Relaxed structures: P6/mmm NbB2(10-11) on Pm-3m CsPbBr3(100)

10 cells of NbB2(10-11) on 4 of CsPbBr3(100), with [5-72-3] along [010]; the film is strained by +4.2% and +0.4% in the plane and −0.6% along its normal. The learned potential PET-MAD placed the film on the substrate, for up to three pairs of terminations. DFT then relaxed up to 6 Å on each side of the interface, with the rest of the substrate held and the rest of the film rigid, and the same atoms of each slab alone.

The interface (120 B, 48 Br, 16 Cs, 60 Nb and 16 Pb atoms), relaxed in r2SCAN+rVV10:
260
Lattice="-11.7609 0 0 -5.8804 -11.7609 0 0 0 48" pbc="T T F"
Br -14.729 -8.833 6.935
Br -8.848 -8.833 6.935
Br -8.848 -2.953 6.935
Br -2.968 -2.953 6.935
Cs -11.767 -5.884 7.586
Cs -5.887 -5.884 7.586
Cs -5.887 -0.004 7.586
Cs -0.006 -0.004 7.586
Pb -14.712 -8.822 9.831
Pb -8.831 -8.822 9.831
Pb -8.831 -2.942 9.831
Pb -2.951 -2.942 9.831
Br -11.77 -8.832 10.029
Br -5.889 -8.832 10.029
Br -8.84 -5.884 10.025
Br -2.959 -5.884 10.025
Br -11.77 -2.952 10.029
Br -5.889 -2.952 10.029
Br -8.84 -0.003 10.025
Br -2.959 -0.003 10.025
Br -14.701 -8.821 12.904
Br -8.821 -8.821 12.904
Cs -11.761 -5.88 12.904
Cs -5.88 -5.88 12.904
Br -8.821 -2.94 12.904
Br -2.94 -2.94 12.904
Cs -5.88 0 12.904
Cs 0 0 12.904
Pb -14.701 -8.821 15.845
Br -11.761 -8.821 15.845
Pb -8.821 -8.821 15.845
Br -5.88 -8.821 15.845
Br -8.821 -5.88 15.845
Br -2.94 -5.88 15.845
Br -11.761 -2.94 15.845
Pb -8.821 -2.94 15.845
Br -5.88 -2.94 15.845
Pb -2.94 -2.94 15.845
Br -8.821 0 15.845
Br -2.94 0 15.845
Br -14.701 -8.821 18.785
Br -8.821 -8.821 18.785
Cs -11.761 -5.88 18.785
Cs -5.88 -5.88 18.785
Br -8.821 -2.94 18.785
Br -2.94 -2.94 18.785
Cs -5.88 0 18.785
Cs 0 0 18.785
Pb -14.701 -8.821 21.725
Br -11.761 -8.821 21.725
Pb -8.821 -8.821 21.725
Br -5.88 -8.821 21.725
Br -8.821 -5.88 21.725
Br -2.94 -5.88 21.725
Br -11.761 -2.94 21.725
Pb -8.821 -2.94 21.725
Br -5.88 -2.94 21.725
Pb -2.94 -2.94 21.725
Br -8.821 0 21.725
Br -2.94 0 21.725
Cs -11.918 -11.487 24.336
Cs -5.916 -5.951 24.293
Cs -0.17 -0.196 24.357
Br -9.185 -8.937 24.634
Br -14.271 -8.238 24.65
Cs -11.45 -5.847 24.64
Br -8.569 -3.23 24.706
Br -2.823 -3.055 24.708
Br -5.899 -8.974 26.432
Br -14.927 -11.502 26.571
Pb -15.1 -8.517 27.512
Br -8.316 -6.156 27.629
Br -11.393 -3.415 27.614
Pb -8.67 -2.371 27.582
Br -5.521 -1.234 27.61
Br -1.946 -0.166 27.638
Pb -8.733 -9.002 27.663
Br -11.656 -8.135 27.667
Br -4.63 -5.668 27.679
Pb -3.099 -2.902 27.735
B -7.426 -9.155 30.134
B -10.366 -0.913 30.149
B -13.326 -11.499 30.153
B -10.371 -10.344 30.154
B -4.481 -8.003 30.174
B -13.334 -6.778 30.187
B -10.377 -5.614 30.19
B -7.434 -4.411 30.171
B -4.478 -3.273 30.205
B -1.554 -2.131 30.209
Nb -8.286 -6.775 30.442
Nb -8.266 -11.555 30.469
B -14.993 -11.534 30.519
B -12.056 -10.37 30.522
Nb -5.343 -10.367 30.532
Nb -11.258 -8.016 30.457
B -6.168 -8.006 30.527
B -12.054 -5.661 30.549
Nb -5.322 -5.654 30.477
Nb -11.236 -3.323 30.474
Nb -5.362 -0.956 30.472
Nb -14.173 -9.197 30.558
B -9.119 -9.191 30.577
B -14.985 -6.841 30.625
B -9.114 -4.466 30.575
Nb -2.401 -4.484 30.565
B -6.165 -3.302 30.563
Nb -8.285 -2.112 30.57
B -3.227 -2.124 30.641
B -12.038 -0.966 30.576
B -6.575 -11.634 32.131
B -15.393 -10.454 32.148
B -12.432 -9.27 32.14
B -9.512 -8.082 32.102
B -6.57 -6.91 32.107
B -3.639 -5.757 32.149
B -12.441 -4.57 32.15
B -9.519 -3.401 32.14
B -3.629 -1.024 32.132
B -6.548 -2.207 32.152
Nb -13.262 -11.638 32.532
Nb -10.328 -10.472 32.506
Nb -7.407 -9.291 32.492
Nb -4.463 -8.119 32.529
Nb -13.273 -6.951 32.538
Nb -10.336 -5.777 32.534
Nb -7.386 -4.595 32.528
Nb -4.454 -3.414 32.531
Nb -1.51 -2.242 32.536
Nb -10.348 -1.076 32.529
B -8.231 -11.657 32.834
B -5.297 -10.484 32.833
B -14.109 -9.309 32.845
B -11.167 -8.13 32.831
B -8.231 -6.95 32.818
B -5.294 -5.778 32.835
B -2.348 -4.609 32.848
B -11.171 -3.435 32.842
B -8.229 -2.251 32.843
B -5.286 -1.068 32.839
B -11.572 -11.737 34.229
B -8.634 -10.553 34.218
B -5.701 -9.382 34.219
B -14.518 -8.211 34.227
B -11.569 -7.039 34.231
B -8.632 -5.862 34.221
B -5.694 -4.684 34.227
B -2.756 -3.505 34.229
B -11.568 -2.332 34.232
B -8.633 -1.155 34.227
Nb -6.524 -11.751 34.573
Nb -15.346 -10.585 34.578
Nb -12.399 -9.401 34.581
Nb -9.459 -8.227 34.575
Nb -6.522 -7.054 34.577
Nb -3.586 -5.871 34.582
Nb -12.406 -4.704 34.584
Nb -9.458 -3.53 34.583
Nb -6.519 -2.349 34.589
Nb -3.578 -1.167 34.582
B -10.296 -10.596 34.917
B -7.356 -9.42 34.917
B -4.416 -8.244 34.917
B -13.236 -7.068 34.917
B -10.296 -5.892 34.917
B -7.356 -4.716 34.917
B -4.416 -3.54 34.917
B -1.475 -2.364 34.917
B -10.296 -1.188 34.917
B -7.356 -0.012 34.917
B -13.628 -10.688 36.296
B -10.688 -9.511 36.296
B -7.748 -8.335 36.296
B -4.808 -7.159 36.296
B -13.628 -5.983 36.296
B -10.688 -4.807 36.296
B -7.748 -3.631 36.296
B -4.808 -2.455 36.296
B -1.867 -1.279 36.296
B -10.688 -0.103 36.296
Nb -8.57 -10.727 36.647
Nb -5.63 -9.551 36.647
Nb -14.451 -8.375 36.647
Nb -11.511 -7.199 36.647
Nb -8.57 -6.022 36.647
Nb -5.63 -4.846 36.647
Nb -2.69 -3.67 36.647
Nb -11.511 -2.494 36.647
Nb -8.57 -1.318 36.647
Nb -5.63 -0.142 36.647
B -15.281 -10.755 36.99
B -12.341 -9.579 36.99
B -9.401 -8.402 36.99
B -6.461 -7.226 36.99
B -3.52 -6.05 36.99
B -12.341 -4.874 36.99
B -9.401 -3.698 36.99
B -6.461 -2.522 36.99
B -3.52 -1.346 36.99
B -0.58 -0.17 36.99
B -6.849 -10.843 38.378
B -15.67 -9.667 38.378
B -12.73 -8.491 38.378
B -9.789 -7.315 38.378
B -6.849 -6.139 38.378
B -3.909 -4.963 38.378
B -12.73 -3.787 38.378
B -9.789 -2.611 38.378
B -6.849 -1.435 38.378
B -3.909 -0.259 38.378
Nb -13.557 -10.87 38.7
Nb -10.617 -9.693 38.7
Nb -7.676 -8.517 38.7
Nb -4.736 -7.341 38.7
Nb -13.557 -6.165 38.7
Nb -10.617 -4.989 38.7
Nb -7.676 -3.813 38.7
Nb -4.736 -2.637 38.7
Nb -1.796 -1.461 38.7
Nb -10.617 -0.285 38.7
B -8.513 -10.881 39.067
B -5.573 -9.705 39.067
B -14.393 -8.529 39.067
B -11.453 -7.353 39.067
B -8.513 -6.177 39.067
B -5.573 -5.001 39.067
B -2.632 -3.825 39.067
B -11.453 -2.649 39.067
B -8.513 -1.472 39.067
B -5.573 -0.296 39.067
B -11.837 -10.986 40.657
Nb -6.778 -11.007 40.692
Nb -15.598 -9.83 40.692
B -8.897 -9.81 40.657
Nb -12.658 -8.654 40.692
B -5.956 -8.634 40.657
B -14.777 -7.458 40.657
Nb -9.718 -7.478 40.692
B -11.837 -6.282 40.657
Nb -6.778 -6.302 40.692
B -8.897 -5.106 40.657
Nb -3.837 -5.126 40.692
Nb -12.658 -3.95 40.692
B -5.956 -3.93 40.657
Nb -9.718 -2.774 40.692
B -3.016 -2.754 40.657
B -11.837 -1.578 40.657
Nb -6.778 -1.598 40.692
B -8.897 -0.402 40.657
Nb -3.837 -0.422 40.692
B -13.527 -10.976 41.059
B -10.587 -9.8 41.059
B -7.647 -8.624 41.059
B -4.707 -7.448 41.059
B -13.527 -6.272 41.059
B -10.587 -5.096 41.059
B -7.647 -3.92 41.059
B -4.707 -2.744 41.059
B -1.766 -1.568 41.059
B -10.587 -0.392 41.059

The strained slab of P6/mmm NbB2(10-11) alone (120 B and 60 Nb atoms), relaxed in r2SCAN+rVV10:
180
Lattice="-11.7609 0 0 -5.8804 -11.7609 0 0 0 24" pbc="T T F"
B -13.287 -11.551 6.541
B -10.346 -10.375 6.541
B -7.406 -9.199 6.541
B -4.466 -8.023 6.541
B -13.287 -6.847 6.541
B -10.346 -5.671 6.541
B -7.406 -4.495 6.541
B -4.466 -3.318 6.541
B -1.526 -2.142 6.541
B -10.346 -0.966 6.541
B -14.967 -11.576 6.899
Nb -8.264 -11.573 6.931
B -12.027 -10.4 6.899
Nb -5.324 -10.397 6.931
Nb -14.144 -9.221 6.931
B -9.087 -9.224 6.899
Nb -11.204 -8.045 6.931
B -6.147 -8.048 6.899
B -14.967 -6.872 6.899
Nb -8.264 -6.869 6.931
B -12.027 -5.696 6.899
Nb -5.324 -5.693 6.931
B -9.087 -4.52 6.899
Nb -2.383 -4.517 6.931
Nb -11.204 -3.341 6.931
B -6.147 -3.344 6.899
Nb -8.264 -2.165 6.931
B -3.207 -2.167 6.899
B -12.027 -0.991 6.899
Nb -5.324 -0.989 6.931
B -6.541 -11.67 8.538
B -15.361 -10.494 8.538
B -12.421 -9.318 8.538
B -9.481 -8.142 8.538
B -6.541 -6.965 8.538
B -3.6 -5.789 8.538
B -12.421 -4.613 8.538
B -9.481 -3.437 8.538
B -6.541 -2.261 8.538
B -3.6 -1.085 8.538
Nb -13.251 -11.686 8.922
Nb -10.311 -10.51 8.922
Nb -7.37 -9.334 8.922
Nb -4.43 -8.158 8.922
Nb -13.251 -6.982 8.922
Nb -10.311 -5.806 8.922
Nb -7.37 -4.63 8.922
Nb -4.43 -3.453 8.922
Nb -1.49 -2.277 8.922
Nb -10.311 -1.101 8.922
B -8.207 -11.698 9.233
B -5.266 -10.522 9.233
B -14.087 -9.346 9.233
B -11.147 -8.169 9.233
B -8.207 -6.993 9.233
B -5.266 -5.817 9.233
B -2.326 -4.641 9.233
B -11.147 -3.465 9.233
B -8.206 -2.289 9.233
B -5.266 -1.113 9.233
B -8.61 -10.598 10.618
B -5.67 -9.422 10.618
B -14.49 -8.246 10.618
B -11.55 -7.07 10.618
B -8.61 -5.894 10.618
B -5.67 -4.718 10.618
B -2.73 -3.542 10.618
B -11.55 -2.366 10.618
B -8.61 -1.19 10.618
B -5.67 -0.014 10.618
Nb -15.317 -10.617 10.975
Nb -12.377 -9.44 10.975
Nb -9.437 -8.264 10.975
Nb -6.497 -7.088 10.975
Nb -3.557 -5.912 10.975
Nb -12.377 -4.736 10.975
Nb -9.437 -3.56 10.975
Nb -6.497 -2.384 10.975
Nb -3.557 -1.208 10.975
Nb -0.617 -0.032 10.975
B -10.272 -10.634 11.311
B -7.331 -9.457 11.311
B -4.391 -8.281 11.311
B -13.212 -7.105 11.311
B -10.272 -5.929 11.311
B -7.331 -4.753 11.311
B -4.391 -3.577 11.311
B -1.451 -2.401 11.311
B -10.272 -1.225 11.311
B -7.331 -0.049 11.311
B -13.604 -10.725 12.69
B -10.664 -9.549 12.69
B -7.723 -8.373 12.69
B -4.783 -7.197 12.69
B -13.604 -6.02 12.69
B -10.664 -4.844 12.69
B -7.723 -3.668 12.69
B -4.783 -2.492 12.69
B -1.843 -1.316 12.69
B -10.664 -0.14 12.69
Nb -8.546 -10.764 13.04
Nb -5.606 -9.588 13.04
Nb -14.426 -8.412 13.04
Nb -11.486 -7.236 13.04
Nb -8.546 -6.06 13.04
Nb -5.606 -4.884 13.04
Nb -2.666 -3.708 13.04
Nb -11.486 -2.531 13.04
Nb -8.546 -1.355 13.04
Nb -5.606 -0.179 13.04
B -15.257 -10.792 13.383
B -12.317 -9.616 13.383
B -9.376 -8.44 13.383
B -6.436 -7.264 13.383
B -3.496 -6.088 13.383
B -12.317 -4.912 13.383
B -9.376 -3.735 13.383
B -6.436 -2.559 13.383
B -3.496 -1.383 13.383
B -0.556 -0.207 13.383
B -6.825 -10.88 14.771
B -15.645 -9.704 14.771
B -12.705 -8.528 14.771
B -9.765 -7.352 14.771
B -6.825 -6.176 14.771
B -3.884 -5 14.771
B -12.705 -3.824 14.771
B -9.765 -2.648 14.771
B -6.825 -1.472 14.771
B -3.884 -0.296 14.771
Nb -13.532 -10.907 15.093
Nb -10.592 -9.731 15.093
Nb -7.652 -8.555 15.093
Nb -4.712 -7.378 15.093
Nb -13.532 -6.202 15.093
Nb -10.592 -5.026 15.093
Nb -7.652 -3.85 15.093
Nb -4.712 -2.674 15.093
Nb -1.771 -1.498 15.093
Nb -10.592 -0.322 15.093
B -8.488 -10.918 15.461
B -5.548 -9.742 15.461
B -14.369 -8.566 15.461
B -11.429 -7.39 15.461
B -8.488 -6.214 15.461
B -5.548 -5.038 15.461
B -2.608 -3.862 15.461
B -11.429 -2.686 15.461
B -8.488 -1.51 15.461
B -5.548 -0.334 15.461
B -11.812 -11.024 17.051
Nb -6.753 -11.044 17.086
Nb -15.574 -9.868 17.086
B -8.872 -9.848 17.051
Nb -12.634 -8.691 17.086
B -5.932 -8.671 17.051
B -14.753 -7.495 17.051
Nb -9.693 -7.515 17.086
B -11.812 -6.319 17.051
Nb -6.753 -6.339 17.086
Nb -3.813 -5.163 17.086
B -8.872 -5.143 17.051
Nb -12.634 -3.987 17.086
B -5.932 -3.967 17.051
Nb -9.693 -2.811 17.086
B -2.992 -2.791 17.051
B -11.812 -1.615 17.051
Nb -6.753 -1.635 17.086
Nb -3.813 -0.459 17.086
B -8.872 -0.439 17.051
B -13.503 -11.014 17.453
B -10.563 -9.837 17.453
B -7.622 -8.661 17.453
B -4.682 -7.485 17.453
B -13.503 -6.309 17.453
B -10.563 -5.133 17.453
B -7.622 -3.957 17.453
B -4.682 -2.781 17.453
B -1.742 -1.605 17.453
B -10.563 -0.429 17.453

The interface (120 B, 48 Br, 16 Cs, 60 Nb and 16 Pb atoms), relaxed in r2SCAN+rVV10:
260
Lattice="-11.7609 0 0 -5.8804 -11.7609 0 0 0 48" pbc="T T F"
Pb -14.711 -8.825 7.047
Pb -8.83 -8.825 7.047
Pb -8.83 -2.945 7.047
Pb -2.95 -2.945 7.047
Br -11.769 -8.828 7.414
Br -5.888 -8.828 7.414
Br -8.829 -5.887 7.414
Br -2.949 -5.887 7.414
Br -11.769 -2.947 7.414
Br -5.888 -2.947 7.414
Br -8.829 -0.007 7.414
Br -2.949 -0.007 7.414
Br -14.71 -8.826 9.877
Br -8.829 -8.826 9.877
Cs -11.762 -5.884 9.896
Cs -5.882 -5.884 9.896
Br -8.829 -2.945 9.877
Br -2.949 -2.945 9.877
Cs -5.882 -0.004 9.896
Cs -0.001 -0.004 9.896
Pb -14.701 -8.821 12.873
Br -11.761 -8.821 12.873
Pb -8.821 -8.821 12.873
Br -5.88 -8.821 12.873
Br -8.821 -5.88 12.873
Br -2.94 -5.88 12.873
Br -11.761 -2.94 12.873
Pb -8.821 -2.94 12.873
Br -5.88 -2.94 12.873
Pb -2.94 -2.94 12.873
Br -8.821 0 12.873
Br -2.94 0 12.873
Br -14.701 -8.821 15.813
Br -8.821 -8.821 15.813
Cs -11.761 -5.88 15.813
Cs -5.88 -5.88 15.813
Br -8.821 -2.94 15.813
Br -2.94 -2.94 15.813
Cs -5.88 0 15.813
Cs 0 0 15.813
Pb -14.701 -8.821 18.754
Br -11.761 -8.821 18.754
Pb -8.821 -8.821 18.754
Br -5.88 -8.821 18.754
Br -8.821 -5.88 18.754
Br -2.94 -5.88 18.754
Br -11.761 -2.94 18.754
Pb -8.821 -2.94 18.754
Br -5.88 -2.94 18.754
Pb -2.94 -2.94 18.754
Br -8.821 0 18.754
Br -2.94 0 18.754
Br -14.701 -8.821 21.694
Br -8.821 -8.821 21.694
Cs -11.761 -5.88 21.694
Cs -5.88 -5.88 21.694
Br -8.821 -2.94 21.694
Br -2.94 -2.94 21.694
Cs -5.88 0 21.694
Cs 0 0 21.694
Br -8.823 -5.855 23.984
Br -2.947 -5.89 24.162
Br -8.842 -0.016 24.194
Br -11.745 -8.822 24.375
Br -5.892 -8.852 24.471
Br -11.755 -2.948 24.454
Br -5.869 -2.947 24.51
Pb -14.696 -8.83 24.57
Pb -8.803 -2.953 24.646
Pb -8.811 -8.643 24.733
Pb -2.932 -2.945 24.665
Br -8.849 -11.713 24.837
Cs -12.067 -11.6 26.83
Cs -11.95 -6 26.803
Cs -5.527 -6.007 26.869
Cs -11.586 -0.059 26.868
Br -14.598 -9.021 27.512
Br -8.755 -7.181 27.493
Br -2.781 -3.861 27.513
Br -8.777 -2.241 27.536
B -13.721 -11.349 30.087
B -10.787 -10.164 30.058
B -7.841 -9.022 30.088
B -4.923 -7.793 30.079
B -13.725 -6.631 30.075
B -10.798 -5.442 30.073
B -7.838 -4.302 30.085
B -4.92 -3.079 30.075
B -1.972 -1.896 30.084
B -10.796 -0.741 30.09
B -15.409 -11.363 30.449
B -12.465 -10.195 30.446
Nb -14.588 -9.01 30.396
Nb -8.706 -6.688 30.392
B -3.653 -6.65 30.43
B -12.469 -5.482 30.435
Nb -2.829 -4.287 30.398
B -6.589 -3.138 30.442
Nb -8.706 -1.969 30.398
B -0.708 -0.771 30.418
Nb -8.7 -11.359 30.47
Nb -5.775 -10.184 30.48
B -9.528 -9.026 30.474
Nb -11.649 -7.838 30.464
B -6.59 -7.846 30.456
Nb -5.774 -5.473 30.48
B -9.526 -4.317 30.459
Nb -11.648 -3.116 30.46
B -3.65 -1.942 30.466
Nb -5.763 -0.78 30.48
B -12.872 -4.391 32.05
B -6.981 -11.448 32.079
B -15.792 -10.272 32.059
B -12.872 -9.101 32.052
B -9.921 -7.924 32.055
B -6.997 -6.756 32.056
B -4.036 -5.564 32.053
B -9.921 -3.221 32.053
B -6.999 -2.052 32.06
B -4.044 -0.876 32.074
Nb -13.701 -11.48 32.444
Nb -10.754 -10.295 32.447
Nb -4.868 -7.941 32.44
Nb -13.701 -6.766 32.436
Nb -10.745 -5.595 32.435
Nb -7.822 -4.426 32.449
Nb -4.871 -3.237 32.445
Nb -1.935 -2.064 32.45
Nb -10.744 -0.884 32.443
Nb -7.815 -9.113 32.463
B -8.65 -11.482 32.761
B -5.704 -10.304 32.763
B -14.529 -9.129 32.753
B -11.592 -7.954 32.754
B -8.652 -6.781 32.753
B -5.709 -5.604 32.759
B -2.768 -4.424 32.752
B -11.589 -3.25 32.754
B -8.652 -2.079 32.755
B -5.714 -0.903 32.762
B -11.995 -11.56 34.143
B -9.055 -10.383 34.147
B -6.11 -9.206 34.147
B -14.932 -8.03 34.143
B -11.996 -6.854 34.138
B -9.054 -5.683 34.144
B -6.113 -4.505 34.143
B -3.172 -3.329 34.144
B -11.993 -2.152 34.142
B -9.054 -0.978 34.145
Nb -6.939 -11.582 34.503
Nb -15.757 -10.402 34.502
Nb -12.818 -9.226 34.496
Nb -9.883 -8.044 34.498
Nb -6.942 -6.873 34.496
Nb -4.001 -5.699 34.501
Nb -12.82 -4.525 34.497
Nb -9.882 -3.345 34.499
Nb -6.943 -2.171 34.499
Nb -4 -0.994 34.502
B -13.655 -11.595 34.835
B -10.715 -10.418 34.835
B -7.775 -9.242 34.835
B -4.835 -8.066 34.835
B -13.655 -6.89 34.835
B -10.715 -5.714 34.835
B -7.775 -4.538 34.835
B -4.835 -3.362 34.835
B -1.894 -2.186 34.835
B -10.715 -1.01 34.835
B -16.987 -11.686 36.214
B -14.047 -10.509 36.214
B -11.107 -9.333 36.214
B -8.167 -8.157 36.214
B -5.226 -6.981 36.214
B -14.047 -5.805 36.214
B -11.107 -4.629 36.214
B -8.167 -3.453 36.214
B -5.226 -2.277 36.214
B -2.286 -1.101 36.214
Nb -11.93 -11.725 36.564
Nb -8.989 -10.549 36.564
Nb -6.049 -9.373 36.564
Nb -14.87 -8.197 36.564
Nb -11.93 -7.021 36.564
Nb -8.989 -5.845 36.564
Nb -6.049 -4.668 36.564
Nb -3.109 -3.492 36.564
Nb -11.93 -2.316 36.564
Nb -8.989 -1.14 36.564
B -6.88 -11.753 36.907
B -15.7 -10.577 36.907
B -12.76 -9.401 36.907
B -9.82 -8.225 36.907
B -6.879 -7.048 36.907
B -3.939 -5.872 36.907
B -12.76 -4.696 36.907
B -9.82 -3.52 36.907
B -6.879 -2.344 36.907
B -3.939 -1.168 36.907
B -7.268 -10.665 38.296
B -16.089 -9.489 38.296
B -13.148 -8.313 38.296
B -10.208 -7.137 38.296
B -7.268 -5.961 38.296
B -4.328 -4.785 38.296
B -13.148 -3.609 38.296
B -10.208 -2.433 38.296
B -7.268 -1.257 38.296
B -4.328 -0.081 38.296
Nb -13.976 -10.691 38.617
Nb -11.035 -9.515 38.617
Nb -8.095 -8.339 38.617
Nb -5.155 -7.163 38.617
Nb -13.976 -5.987 38.617
Nb -11.035 -4.811 38.617
Nb -8.095 -3.635 38.617
Nb -5.155 -2.459 38.617
Nb -2.215 -1.283 38.617
Nb -11.035 -0.107 38.617
B -8.932 -10.703 38.985
B -5.992 -9.527 38.985
B -14.812 -8.351 38.985
B -11.872 -7.175 38.985
B -8.932 -5.999 38.985
B -5.992 -4.823 38.985
B -3.051 -3.647 38.985
B -11.872 -2.47 38.985
B -8.932 -1.294 38.985
B -5.992 -0.118 38.985
B -12.256 -10.808 40.575
Nb -7.196 -10.829 40.61
Nb -16.017 -9.652 40.61
B -9.316 -9.632 40.575
Nb -13.077 -8.476 40.61
B -6.375 -8.456 40.575
B -15.196 -7.28 40.575
Nb -10.137 -7.3 40.61
B -12.256 -6.104 40.575
Nb -7.197 -6.124 40.61
B -9.316 -4.928 40.575
Nb -4.256 -4.948 40.61
Nb -13.077 -3.772 40.61
B -6.375 -3.752 40.575
Nb -10.137 -2.596 40.61
B -3.435 -2.576 40.575
B -12.256 -1.4 40.575
Nb -7.197 -1.42 40.61
B -9.316 -0.224 40.575
Nb -4.256 -0.244 40.61
B -13.946 -10.798 40.977
B -11.006 -9.622 40.977
B -8.066 -8.446 40.977
B -5.125 -7.27 40.977
B -13.946 -6.094 40.977
B -11.006 -4.918 40.977
B -8.066 -3.742 40.977
B -5.125 -2.566 40.977
B -2.185 -1.389 40.977
B -11.006 -0.213 40.977
